Relaxed structures from a DFT study of Pd on Si's site in Si3N4 (P63/m)

They can include metastable forms and reference structures, such as a clean host or a free molecule. Learned potentials proposed many of the starting structures, and made any amorphous part.

A periodic cell (N96PdSi71, net moment 2 μB), relaxed in HSE06:
168
Lattice="0 -13.173 0 11.4082 -6.5865 0 -3.8027 6.5865 11.6245" pbc="T T T"
Pd 2.649 -14.277 0.617
N 8.643 -15.364 0.721
Si 5.494 -14.716 0.749
Si 10.03 -14.321 0.719
N 5.082 -13.013 0.718
N 8.984 -11.199 0.719
N 1.386 -11.148 0.731
Si -0.212 -10.488 0.726
Si 7.395 -10.508 0.724
N -0.002 -8.773 0.724
N 7.622 -8.795 0.727
N 4.832 -8.734 0.728
Si 1.59 -8.105 0.729
Si 9.221 -8.12 0.722
Si 6.252 -7.743 0.731
N 1.397 -6.383 0.727
N 9.034 -6.391 0.722
N 5.203 -4.712 0.732
Si 3.613 -4.054 0.747
N 1.058 -2.274 0.7
N 3.998 -2.388 0.858
N 10.397 -17.582 2.183
Si 7.859 -15.865 2.186
N 6.304 -15.104 2.207
N 9.992 -13.373 2.167
Si 5.142 -12.017 2.189
Si 2.207 -11.589 2.207
Si 9.82 -11.646 2.171
N 6.579 -11.032 2.163
N 3.809 -10.936 2.173
Si 4.024 -9.229 2.181
N 10.063 -8.557 2.176
N 2.435 -8.537 2.182
N 6.235 -6.809 2.193
Si 1.368 -5.448 2.19
Si 9.005 -5.445 2.178
Si 6.042 -5.093 2.193
N 2.796 -4.472 2.201
N 0.004 -4.392 2.184
N 7.623 -4.401 2.178
Si 0.25 -2.674 2.18
N 2.377 -13.257 2.371
N 8.652 -15.366 3.636
Si 5.402 -14.69 3.641
Si 10.031 -14.318 3.62
N 5.209 -12.966 3.636
N 8.979 -11.204 3.619
Si -0.218 -10.48 3.644
Si 7.391 -10.514 3.621
N -0.003 -8.769 3.629
N 4.829 -8.752 3.639
N 7.618 -8.799 3.626
Si 1.591 -8.109 3.639
Si 9.213 -8.118 3.627
Si 6.244 -7.752 3.643
N 1.392 -6.389 3.643
N 9.026 -6.391 3.633
N 5.19 -4.616 3.628
Si 3.599 -3.914 3.636
N 1.04 -2.197 3.648
N 3.811 -2.194 3.645
N 1.381 -11.125 3.666
Si 2.421 -1.142 3.676
Si 5.179 -12.018 5.087
Si 2.206 -11.647 5.099
N 3.802 -10.976 5.089
N 6.582 -10.998 5.076
Si 4.013 -9.26 5.087
N 2.431 -8.549 5.092
N -1.419 -6.785 5.064
N 6.206 -6.794 5.088
Si 1.379 -5.434 5.088
Si 8.99 -5.436 5.084
Si -1.594 -5.061 5.072
Si 6.017 -5.069 5.085
N 0 -4.394 5.089
N 2.787 -4.418 5.087
N 7.608 -4.397 5.076
Si 0.218 -2.68 5.092
Si 7.822 -2.683 5.077
N -1.367 -1.973 5.086
N 6.239 -1.97 5.087
N 2.381 -0.2 5.135
N -1.021 2.178 5.093
N 8.626 -15.36 6.523
N 5.213 -12.97 6.537
N 8.976 -11.186 6.515
Si -0.213 -10.495 6.547
Si 7.39 -10.492 6.526
N -0.005 -8.777 6.543
N 4.818 -8.76 6.54
N 7.605 -8.777 6.537
Si 1.588 -8.105 6.542
Si 9.201 -8.106 6.536
Si -1.39 -7.738 6.505
Si 6.222 -7.741 6.54
N 1.406 -6.381 6.541
N 9.022 -6.381 6.538
N 5.175 -4.615 6.533
Si 3.589 -3.912 6.54
N 1.022 -2.184 6.55
N 3.8 -2.196 6.548
Si 5.393 -1.523 6.536
N 1.373 -11.194 6.555
Si 2.418 -1.154 6.564
N -1.438 -6.775 7.931
Si 5.181 -12.02 7.988
N 3.8 -10.978 7.995
N 6.577 -10.989 7.979
Si 4.009 -9.263 7.99
N 2.42 -8.555 8.001
N 6.182 -6.788 7.987
Si 1.372 -5.43 7.988
Si 6.009 -5.066 7.984
Si -1.602 -5.044 7.97
N -0.003 -4.388 7.992
N 2.781 -4.418 7.993
N 7.601 -4.403 7.974
Si 0.209 -2.672 7.997
Si 7.811 -2.691 7.967
N -1.37 -1.958 7.99
N 6.23 -1.978 7.983
N 2.396 -0.203 8.012
Si -2.419 1.154 7.991
Si 2.207 1.523 8.002
N -1.017 2.182 8.004
Si 7.376 -10.464 9.425
N 4.829 -8.768 9.437
N 7.592 -8.755 9.444
Si -1.436 -7.718 9.377
Si 6.215 -7.726 9.44
N 1.39 -6.377 9.445
N 5.174 -4.62 9.439
N -2.422 -4.489 9.392
Si 3.588 -3.925 9.446
N 1.024 -2.171 9.448
N 3.809 -2.211 9.449
Si -2.215 -1.52 9.441
Si 5.402 -1.529 9.44
Si 2.435 -1.164 9.449
N -2.397 0.204 9.441
N 5.221 0.198 9.439
N -2.781 4.37 9.406
N -0.024 -8.754 9.494
Si 1.583 -8.099 9.452
N 1.379 1.985 9.46
Si -0.214 2.685 9.461
N -1.625 -6.637 10.666
Si 5.202 -12.028 10.894
N 3.817 -10.987 10.896
N 6.595 -10.993 10.889
Si 4.04 -9.276 10.89
N 2.465 -8.537 10.893
N 6.18 -6.787 10.894
Si 1.349 -5.425 10.888
Si 6.012 -5.064 10.89
Si -1.623 -4.959 10.86
N -0.001 -4.36 10.904
N 2.778 -4.44 10.905
N 7.603 -4.402 10.877
Si 7.834 -2.687 10.872
Si 0.219 -2.648 10.904
N -1.373 -1.958 10.898
N 6.247 -1.975 10.888
N 2.427 -0.219 10.895
Si -2.43 1.144 10.895
Si 2.234 1.497 10.892
N -1.005 2.137 10.905

A periodic cell (N96PdSi71, charge +1, net moment 1 μB), relaxed in HSE06:
168
Lattice="0 -13.173 0 11.4082 -6.5865 0 -3.8027 6.5865 11.6245" pbc="T T T"
N 8.629 -15.336 0.729
Si 5.386 -14.722 0.74
Si 10.031 -14.31 0.725
N 1.367 -11.197 0.731
Si -0.21 -10.475 0.737
N 0.012 -8.762 0.717
N 4.835 -8.787 0.727
N 7.597 -8.802 0.677
Si 1.609 -8.099 0.718
Si 9.196 -8.103 0.726
Si 6.22 -7.746 0.731
N 1.41 -6.38 0.718
N 9.001 -6.377 0.722
N 5.177 -4.596 0.729
Si 3.581 -3.918 0.721
N 1.03 -2.183 0.733
N 3.793 -2.208 0.725
Si 2.425 -1.156 0.732
N 5.144 -13.006 0.76
N 9.001 -11.178 0.752
Si 7.404 -10.534 0.77
N 10.387 -17.577 2.18
Si 7.821 -15.845 2.181
N 6.231 -15.15 2.188
N 2.389 -13.379 2.183
N 10.002 -13.372 2.184
Si 5.171 -12.03 2.196
Si 2.207 -11.655 2.181
Si 9.828 -11.649 2.198
N 3.8 -10.981 2.181
N 6.585 -11.018 2.209
Si 4.016 -9.268 2.186
N 2.437 -8.555 2.171
N 10.031 -8.556 2.176
N 6.198 -6.794 2.173
Si 1.381 -5.436 2.174
Si 8.987 -5.429 2.181
Si 6.018 -5.063 2.173
N 0.007 -4.389 2.185
N 2.785 -4.421 2.17
N 7.609 -4.389 2.173
Si 0.212 -2.674 2.18
N 8.624 -15.344 3.633
Si 5.394 -14.698 3.64
Si 10.029 -14.327 3.633
N 5.206 -12.974 3.648
N 1.374 -11.204 3.632
N 8.983 -11.198 3.644
Si -0.211 -10.499 3.633
N 0 -8.784 3.63
N 4.827 -8.763 3.632
N 7.607 -8.785 3.625
Si 1.592 -8.112 3.624
Si 9.2 -8.107 3.633
Si 6.227 -7.742 3.632
N 1.402 -6.389 3.619
N 9.015 -6.384 3.629
N 5.183 -4.616 3.622
Si 3.594 -3.919 3.614
N 1.019 -2.176 3.633
N 3.801 -2.201 3.642
Si 2.421 -1.157 3.633
Si 7.396 -10.501 3.65
Si 5.182 -12.017 5.093
Si 2.212 -11.649 5.082
N 3.804 -10.976 5.089
N 6.583 -10.991 5.099
Si 4.019 -9.26 5.086
N 2.431 -8.563 5.076
N -1.414 -6.792 5.087
N 6.202 -6.787 5.08
Si 1.369 -5.444 5.07
Si 8.988 -5.434 5.081
Si -1.594 -5.068 5.093
Si 6.027 -5.063 5.067
N -0.002 -4.394 5.09
N 2.783 -4.433 5.056
N 7.614 -4.389 5.077
Si 0.212 -2.682 5.079
Si 7.819 -2.673 5.084
N -1.367 -1.967 5.087
N 6.227 -1.971 5.096
N 2.393 -0.208 5.089
N -1.018 2.168 5.081
N 8.635 -15.356 6.533
N 1.374 -11.183 6.528
N 8.973 -11.196 6.542
Si -0.222 -10.504 6.533
Si 7.396 -10.476 6.539
N -0.009 -8.794 6.54
N 7.618 -8.762 6.547
N 4.827 -8.75 6.537
Si 1.583 -8.136 6.525
Si 9.215 -8.098 6.541
Si -1.378 -7.742 6.535
Si 6.228 -7.724 6.54
N 1.341 -6.42 6.507
N 9.016 -6.379 6.537
N 5.198 -4.592 6.513
Si 3.601 -3.948 6.495
N 1.031 -2.2 6.537
Si 5.393 -1.517 6.545
Si 2.417 -1.159 6.532
N 5.197 -12.964 6.551
N 3.793 -2.216 6.588
N 2.764 -4.633 7.852
Si 5.193 -11.978 7.98
N 3.803 -10.959 7.992
N 6.584 -10.958 7.987
Si 4.019 -9.24 7.991
N 2.424 -8.558 7.987
N -1.418 -6.794 7.992
N 6.178 -6.764 7.993
Si 1.295 -5.512 7.976
Si -1.625 -5.074 7.997
Si 6.002 -5.037 7.974
N -0.027 -4.408 8.003
N 7.602 -4.386 7.987
Si 0.225 -2.711 7.975
Si 7.84 -2.677 7.985
N -1.333 -1.953 8.004
N 6.271 -1.93 7.985
N 2.341 -0.172 7.973
Si -2.428 1.153 7.987
Si 2.207 1.567 7.979
N -1.023 2.166 7.988
Si 7.383 -10.472 9.449
N -0.011 -8.797 9.444
N 7.611 -8.758 9.445
N 4.825 -8.743 9.445
Si 1.581 -8.135 9.445
Si -1.377 -7.743 9.446
Si 6.225 -7.715 9.445
N 1.335 -6.421 9.445
N -2.453 -4.617 9.448
N 5.223 -4.481 9.445
Pd 3.405 -3.692 9.445
N 1.164 -2.301 9.444
N 3.883 -1.921 9.444
Si -2.201 -1.511 9.443
Si 5.553 -1.409 9.447
Si 2.375 -1.032 9.443
N -2.401 0.209 9.441
N 5.283 0.28 9.448
N 1.375 1.989 9.441
Si -0.225 2.668 9.44
N -2.777 4.406 9.445
Si 5.194 -11.978 10.916
N 3.804 -10.959 10.897
N 6.585 -10.959 10.911
Si 4.019 -9.24 10.899
N 2.423 -8.558 10.902
N -1.418 -6.795 10.9
N 6.177 -6.764 10.895
Si 1.294 -5.512 10.915
Si -1.625 -5.073 10.9
Si 6.002 -5.037 10.915
N -0.027 -4.408 10.89
N 7.602 -4.386 10.9
Si 0.225 -2.711 10.913
Si 7.84 -2.677 10.905
N -1.333 -1.953 10.881
N 6.271 -1.93 10.909
N 2.342 -0.173 10.914
Si -2.428 1.153 10.894
Si 2.207 1.566 10.904
N -1.023 2.165 10.892
N 2.763 -4.632 11.037

A periodic cell (N96PdSi71, charge -4), relaxed in HSE06:
168
Lattice="0 -13.173 0 11.4082 -6.5865 0 -3.8027 6.5865 11.6245" pbc="T T T"
N 8.616 -15.329 0.706
Si 5.376 -14.708 0.708
Si 10.033 -14.327 0.722
N 5.219 -12.977 0.714
N 1.408 -11.191 0.701
N 8.982 -11.19 0.716
Si -0.189 -10.515 0.745
Si 7.397 -10.492 0.73
N 0.001 -8.786 0.703
N 4.824 -8.758 0.723
N 7.603 -8.776 0.742
Si 1.588 -8.103 0.736
Si 9.194 -8.085 0.74
Si 6.224 -7.73 0.736
N 1.403 -6.379 0.737
N 5.188 -4.616 0.745
Si 3.593 -3.921 0.727
N 1.004 -2.158 0.723
N 3.788 -2.201 0.715
Si 2.419 -1.153 0.712
N 9.009 -6.366 0.757
N 6.189 -15.176 2.146
N 10.027 -13.346 2.146
N 3.829 -10.986 2.133
N 10.464 -17.62 2.174
Si 7.801 -15.801 2.168
N 2.404 -13.378 2.159
Si 5.194 -12.035 2.176
Si 2.223 -11.643 2.169
Si 9.825 -11.637 2.168
N 6.6 -11.01 2.177
Si 4.011 -9.27 2.175
N 10.027 -8.555 2.188
N 2.439 -8.541 2.178
N 6.196 -6.787 2.189
Si 1.379 -5.427 2.184
Si 9.031 -5.389 2.241
Si 6.029 -5.052 2.204
N 0.004 -4.373 2.176
N 2.766 -4.391 2.178
N 7.62 -4.362 2.219
Si 0.21 -2.659 2.181
N 8.511 -15.133 3.551
Si 10.013 -14.296 3.618
N 5.243 -12.988 3.619
N 1.431 -11.155 3.586
N 8.995 -11.177 3.617
Si 7.401 -10.506 3.634
N 4.829 -8.786 3.615
N 7.597 -8.791 3.638
N -0.008 -8.736 3.581
Si 1.578 -8.107 3.646
Si 9.187 -8.101 3.647
Si 6.212 -7.753 3.635
N 1.425 -6.362 3.637
N 8.988 -6.403 3.65
N 5.117 -4.661 3.629
Si 3.574 -3.89 3.627
N 1.016 -2.156 3.629
N 3.814 -2.19 3.61
Si 2.44 -1.147 3.622
Si 5.439 -14.726 3.655
Si -0.25 -10.473 3.778
N 9.597 -3.911 4.611
N 3.846 -10.989 5.025
Si 8.065 -2.869 5.029
Si 5.193 -12.036 5.075
Si 2.204 -11.635 5.082
N 6.613 -11.028 5.081
Si 4.007 -9.282 5.077
N 2.459 -8.526 5.075
N -1.44 -6.761 5.071
N 6.109 -6.839 5.09
Si 1.389 -5.416 5.093
Si 8.906 -5.4 5.102
Si -1.587 -5.064 5.08
Si 5.892 -5.113 5.114
N 0.002 -4.373 5.082
N 2.753 -4.347 5.077
Si 0.21 -2.655 5.09
N -1.385 -1.972 5.099
N 6.269 -2.038 5.071
N 2.426 -0.212 5.059
N 7.423 -4.483 5.179
Pd -0.389 2.185 5.989
N 8.596 -15.309 6.545
N 5.234 -12.985 6.533
N 1.573 -11.223 6.549
N 8.995 -11.182 6.535
Si 7.4 -10.52 6.538
N 4.828 -8.81 6.54
N 7.591 -8.809 6.541
N 0.024 -8.624 6.549
Si 1.557 -8.108 6.533
Si -1.353 -7.764 6.536
Si 6.209 -7.769 6.543
N 1.52 -6.324 6.539
N 1.021 -2.152 6.542
N 3.81 -2.182 6.541
Si 5.443 -1.555 6.496
Si 2.439 -1.121 6.534
Si 9.171 -8.095 6.551
N 8.878 -6.416 6.568
N 5.057 -4.688 6.569
Si 3.544 -3.881 6.552
Si 5.195 -12.041 7.993
N 6.613 -11.038 7.992
Si 4.007 -9.281 7.993
N 2.457 -8.534 7.992
N -1.458 -6.772 8.004
N 6.154 -6.812 7.992
Si 1.384 -5.421 7.985
Si -1.594 -5.07 7.988
Si 5.974 -5.081 7.985
N -0.004 -4.381 7.989
N 7.54 -4.402 8.009
N 2.742 -4.346 8.023
Si 0.207 -2.662 7.99
Si 7.826 -2.694 7.965
N -1.384 -1.966 8.003
N 6.218 -1.991 7.996
N 2.428 -0.221 8.018
Si -2.456 1.154 8.021
Si 2.229 1.523 7.982
N 3.847 -10.992 8.05
N -1.144 2.116 8.152
Si 7.394 -10.517 9.448
N 4.827 -8.775 9.448
N 7.589 -8.807 9.439
Si 1.574 -8.126 9.415
Si -1.386 -7.755 9.421
Si 6.221 -7.749 9.443
N 1.412 -6.381 9.437
N -2.417 -4.596 9.445
Si 5.401 -1.527 9.441
Si -0.237 2.642 9.398
N -2.814 4.43 9.448
N -0.011 -8.792 9.468
N 5.148 -4.636 9.453
Si 3.582 -3.9 9.458
N 1.014 -2.165 9.45
N 3.806 -2.195 9.48
Si -2.235 -1.529 9.457
Si 2.427 -1.153 9.454
N -2.503 0.159 9.487
N 5.227 0.196 9.463
N 1.392 1.977 9.455
Si 5.187 -12.02 10.92
N 3.807 -10.978 10.925
N 6.6 -11.015 10.904
Si 4.007 -9.261 10.891
N 2.421 -8.559 10.883
N -1.408 -6.793 10.885
N 6.183 -6.793 10.892
Si 1.382 -5.44 10.889
Si -1.581 -5.07 10.884
Si 6.016 -5.068 10.89
N 0.011 -4.39 10.881
N 2.777 -4.406 10.911
N 7.604 -4.388 10.908
Si 0.209 -2.673 10.897
Si 7.81 -2.671 10.89
N -1.375 -1.971 10.905
N 6.22 -1.971 10.912
N 2.396 -0.202 10.91
Si -2.412 1.154 10.892
Si 2.206 1.531 10.898
N -1.002 2.151 10.929

A periodic cell (N96PdSi71, charge -2, net moment 2 μB), relaxed in HSE06:
168
Lattice="0 -13.173 0 11.4082 -6.5865 0 -3.8027 6.5865 11.6245" pbc="T T T"
N 8.646 -15.378 0.718
Si 5.436 -14.706 0.723
Si 10.026 -14.336 0.714
Pd 2.456 -14.12 0.726
N 5.215 -12.963 0.726
N 1.404 -11.185 0.729
N 8.978 -11.203 0.72
Si -0.184 -10.507 0.727
Si 7.392 -10.499 0.724
N 0.004 -8.781 0.722
N 7.62 -8.785 0.733
N 4.828 -8.702 0.735
Si 1.589 -8.093 0.73
Si 9.224 -8.123 0.728
Si 6.256 -7.731 0.74
N 1.388 -6.374 0.728
N 9.043 -6.389 0.727
N 5.187 -4.719 0.733
Si 3.621 -3.928 0.729
N 0.907 -2.286 0.729
N 3.989 -2.323 0.722
N 10.407 -17.585 2.186
Si 7.834 -15.858 2.176
N 6.291 -15.105 2.193
N 9.969 -13.383 2.157
Si 5.16 -12.01 2.179
Si 9.81 -11.655 2.175
Si 2.227 -11.592 2.241
N 6.582 -10.99 2.176
N 3.826 -10.915 2.177
Si 4.026 -9.22 2.18
N 10.016 -8.574 2.205
N 2.433 -8.528 2.181
N 6.242 -6.801 2.203
Si 1.377 -5.427 2.186
Si 9.006 -5.438 2.181
Si 6.028 -5.083 2.183
N -0.016 -4.418 2.224
N 2.793 -4.439 2.183
N 7.62 -4.401 2.178
Si 0.213 -2.688 2.182
N 2.445 -13.193 2.539
N 8.642 -15.374 3.63
Si 5.397 -14.685 3.621
Si 10.014 -14.319 3.606
N 5.248 -12.956 3.637
N 8.968 -11.207 3.626
Si -0.215 -10.467 3.648
Si 7.387 -10.501 3.629
N -0.012 -8.754 3.618
N 4.822 -8.737 3.643
Si 1.588 -8.104 3.636
Si 9.198 -8.113 3.644
Si 6.237 -7.742 3.649
N 1.405 -6.382 3.64
N 9.023 -6.384 3.639
N 5.181 -4.62 3.627
Si 3.591 -3.899 3.62
N 1.386 -11.068 3.69
N 7.606 -8.787 3.658
N 1.02 -2.199 3.661
N 3.811 -2.192 3.672
Si 2.414 -1.144 3.708
N -1.43 -6.787 5.045
Si 5.184 -12.018 5.083
Si 2.202 -11.661 5.1
N 3.802 -10.98 5.091
N 6.579 -10.985 5.087
Si 4.009 -9.264 5.083
N 2.434 -8.541 5.088
N 6.2 -6.788 5.096
Si 1.38 -5.43 5.086
Si 8.987 -5.431 5.088
Si -1.599 -5.063 5.077
Si 6.008 -5.064 5.081
N -0.006 -4.398 5.106
N 2.786 -4.413 5.083
N 7.601 -4.399 5.075
Si 0.213 -2.681 5.101
Si 7.811 -2.684 5.073
N -1.375 -1.972 5.101
N 6.233 -1.97 5.081
N -1.023 2.179 5.094
N 2.362 -0.209 5.19
N 8.623 -15.371 6.515
N 5.222 -12.967 6.538
N 8.976 -11.19 6.523
Si -0.209 -10.495 6.548
Si 7.395 -10.491 6.535
N -0.003 -8.78 6.507
N 4.823 -8.765 6.534
Si 1.59 -8.105 6.538
Si 9.2 -8.104 6.548
Si -1.394 -7.748 6.482
Si 6.221 -7.74 6.542
N 1.411 -6.38 6.539
N 9.015 -6.378 6.541
N 5.171 -4.612 6.532
Si 3.584 -3.907 6.535
Si 5.392 -1.522 6.531
N 1.376 -11.191 6.563
N 7.604 -8.774 6.551
N 1.016 -2.197 6.569
N 3.799 -2.194 6.559
Si 2.409 -1.16 6.593
N -1.443 -6.798 7.887
Si 5.185 -12.018 7.989
N 3.803 -10.98 7.991
N 6.579 -10.986 7.985
Si 4.013 -9.265 7.985
N 2.434 -8.551 7.986
N 6.179 -6.785 7.987
Si 1.378 -5.434 7.994
Si -1.604 -5.078 7.985
Si 6.009 -5.059 7.985
N -0.007 -4.401 8.005
N 2.777 -4.406 7.986
N 7.601 -4.395 7.969
Si 0.203 -2.686 8.012
Si 7.819 -2.678 7.982
N -1.37 -1.956 7.998
N 6.228 -1.976 7.98
N 2.396 -0.201 8.031
Si -2.42 1.16 7.995
Si 2.208 1.522 8.009
N -1.014 2.173 7.999
Si 7.389 -10.465 9.432
N 0.01 -8.779 9.4
N 4.84 -8.781 9.428
N 7.593 -8.751 9.448
Si 1.596 -8.099 9.449
Si -1.387 -7.731 9.369
Si 6.213 -7.729 9.439
N 1.445 -6.372 9.44
N 5.165 -4.623 9.435
N -2.42 -4.484 9.394
Si 3.583 -3.917 9.444
N 3.802 -2.203 9.437
Si -2.214 -1.515 9.448
Si 5.394 -1.527 9.436
N -2.399 0.206 9.44
N 5.223 0.203 9.439
N -2.782 4.389 9.421
N 1.018 -2.156 9.453
Si 2.432 -1.159 9.463
N 1.382 1.972 9.464
Si -0.208 2.687 9.462
N -1.351 -6.606 10.537
Si -1.575 -5.006 10.842
Si 5.204 -12.024 10.897
N 3.819 -10.986 10.894
N 6.603 -10.996 10.892
Si 4.033 -9.27 10.885
N 2.49 -8.518 10.877
N 6.167 -6.796 10.893
Si 1.356 -5.425 10.898
Si 6.008 -5.068 10.889
N 2.779 -4.407 10.898
N 7.59 -4.416 10.852
N 0.022 -4.33 10.913
Si 7.819 -2.687 10.899
Si 0.222 -2.635 10.914
N 6.213 -1.987 10.875
N -1.37 -1.941 10.904
N 2.44 -0.214 10.904
Si -2.425 1.161 10.895
Si 2.226 1.505 10.907
N -1.009 2.147 10.898

A periodic cell (N96PdSi71, charge -1, net moment 3 μB), relaxed in HSE06:
168
Lattice="0 -13.173 0 11.4082 -6.5865 0 -3.8027 6.5865 11.6245" pbc="T T T"
N 8.622 -15.348 0.726
Si 5.394 -14.7 0.722
Si 10.026 -14.33 0.727
N 5.212 -12.973 0.721
N 1.386 -11.197 0.713
N 8.98 -11.201 0.723
Si -0.205 -10.506 0.692
Si 7.394 -10.5 0.729
N -0.003 -8.787 0.714
N 4.819 -8.76 0.729
N 7.601 -8.786 0.735
Si 1.588 -8.109 0.736
Si 9.194 -8.111 0.722
Si 6.223 -7.74 0.733
N 1.398 -6.388 0.749
N 9.006 -6.39 0.711
N 5.188 -4.61 0.744
N 1.018 -2.171 0.725
N 3.803 -2.2 0.731
Si 2.425 -1.155 0.72
Si 3.596 -3.919 0.759
N 10.398 -17.609 2.113
Si 7.819 -15.852 2.179
N 6.233 -15.147 2.174
N 2.402 -13.377 2.168
N 9.994 -13.376 2.178
Si 5.182 -12.023 2.173
Si 2.217 -11.65 2.17
Si 9.819 -11.649 2.174
N 3.81 -10.977 2.162
N 6.588 -11.009 2.176
Si 4.011 -9.26 2.182
N 2.425 -8.554 2.19
N 10.031 -8.563 2.173
N 6.185 -6.793 2.183
Si 1.379 -5.434 2.193
Si 8.986 -5.442 2.168
Si 6.019 -5.067 2.191
N 0.002 -4.389 2.18
N 2.78 -4.411 2.203
N 7.61 -4.392 2.185
Si 0.211 -2.672 2.178
N 8.612 -15.343 3.63
Si 5.405 -14.693 3.629
Si 10.018 -14.328 3.634
N 5.225 -12.971 3.625
N 1.398 -11.19 3.614
N 8.987 -11.17 3.615
Si -0.213 -10.526 3.578
Si 7.389 -10.506 3.627
N -0.011 -8.789 3.625
N 4.825 -8.763 3.628
N 7.589 -8.798 3.634
Si 1.581 -8.109 3.647
Si 9.177 -8.125 3.62
Si 6.223 -7.741 3.634
N 8.914 -6.427 3.59
N 5.167 -4.621 3.637
Si 3.595 -3.898 3.638
N 1.019 -2.163 3.626
N 3.814 -2.19 3.619
Si 2.431 -1.152 3.623
N 1.4 -6.376 3.65
N -1.126 2.065 4.839
N 3.832 -10.976 5.048
Si 8.926 -5.466 5.048
Si 5.193 -12.02 5.078
Si 2.231 -11.654 5.079
N 6.604 -11.014 5.082
Si 4.019 -9.265 5.082
N 2.451 -8.529 5.087
N 6.176 -6.796 5.089
N -1.478 -6.749 5.06
Si 1.392 -5.396 5.086
Si 5.983 -5.072 5.096
Si -1.594 -5.03 5.071
N 0.002 -4.368 5.082
N 2.778 -4.364 5.083
N 7.561 -4.398 5.097
Si 7.819 -2.693 5.083
Si 0.21 -2.649 5.085
N -1.381 -1.957 5.081
N 6.236 -1.969 5.086
N 2.421 -0.212 5.066
N 8.638 -15.356 6.538
N 5.217 -12.966 6.533
N 1.516 -11.244 6.54
N 8.995 -11.167 6.533
Si 7.399 -10.494 6.531
Pd -0.326 -10.403 6.539
N 4.827 -8.775 6.54
N 7.601 -8.781 6.537
N 0.033 -8.485 6.536
Si 9.19 -8.093 6.54
Si 1.647 -8.025 6.541
Si -1.425 -7.652 6.536
Si 6.219 -7.744 6.541
N 8.969 -6.38 6.54
N 1.505 -6.299 6.544
N 5.139 -4.63 6.544
Si 3.577 -3.889 6.547
N 3.805 -2.181 6.542
N 1.015 -2.147 6.539
Si 5.398 -1.517 6.536
Si 2.428 -1.13 6.54
Si 5.193 -12.02 7.989
N 3.832 -10.975 8.027
N 6.604 -11.014 7.978
Si 4.02 -9.265 7.998
N 2.451 -8.529 7.994
N 6.176 -6.796 7.994
N -1.477 -6.75 8.012
Si 1.392 -5.397 8.002
Si 5.982 -5.072 7.992
Si -1.593 -5.03 7.996
N 0.003 -4.368 7.993
N 2.778 -4.364 8.013
N 7.56 -4.398 7.988
Si 7.819 -2.693 7.993
Si 0.21 -2.649 7.994
N -1.381 -1.956 7.999
N 6.235 -1.97 7.987
N 2.42 -0.212 8.013
Si -2.484 1.121 8.033
Si 2.232 1.519 8
N -1.126 2.063 8.239
Si 7.392 -10.506 9.431
N -0.01 -8.79 9.449
N 7.59 -8.798 9.438
Si 1.582 -8.11 9.435
Si -1.389 -7.742 9.438
Si 6.224 -7.741 9.449
N 1.404 -6.376 9.438
N -2.418 -4.583 9.45
Si 5.403 -1.52 9.443
N 5.223 0.201 9.439
N -2.796 4.416 9.446
N 4.825 -8.762 9.452
N 5.164 -4.623 9.453
Si 3.592 -3.898 9.461
N 1.019 -2.164 9.452
N 3.812 -2.19 9.467
Si -2.231 -1.537 9.46
Si 2.43 -1.151 9.456
N -2.497 0.161 9.492
N 1.398 1.984 9.466
Si -0.213 2.646 9.499
Si 5.184 -12.023 10.89
N 3.81 -10.977 10.913
N 6.591 -11.012 10.874
Si 4.013 -9.261 10.898
N 2.427 -8.554 10.892
N -1.41 -6.79 10.893
N 6.184 -6.793 10.902
Si 1.381 -5.435 10.896
Si -1.585 -5.063 10.891
Si 6.015 -5.068 10.897
N 0.006 -4.39 10.892
N 2.78 -4.409 10.905
N 7.605 -4.391 10.904
Si 0.211 -2.673 10.901
Si 7.817 -2.677 10.898
N -1.376 -1.974 10.907
N 6.231 -1.977 10.898
N 2.398 -0.203 10.91
Si -2.425 1.145 10.914
Si 2.217 1.525 10.91
N -1.012 2.151 10.964
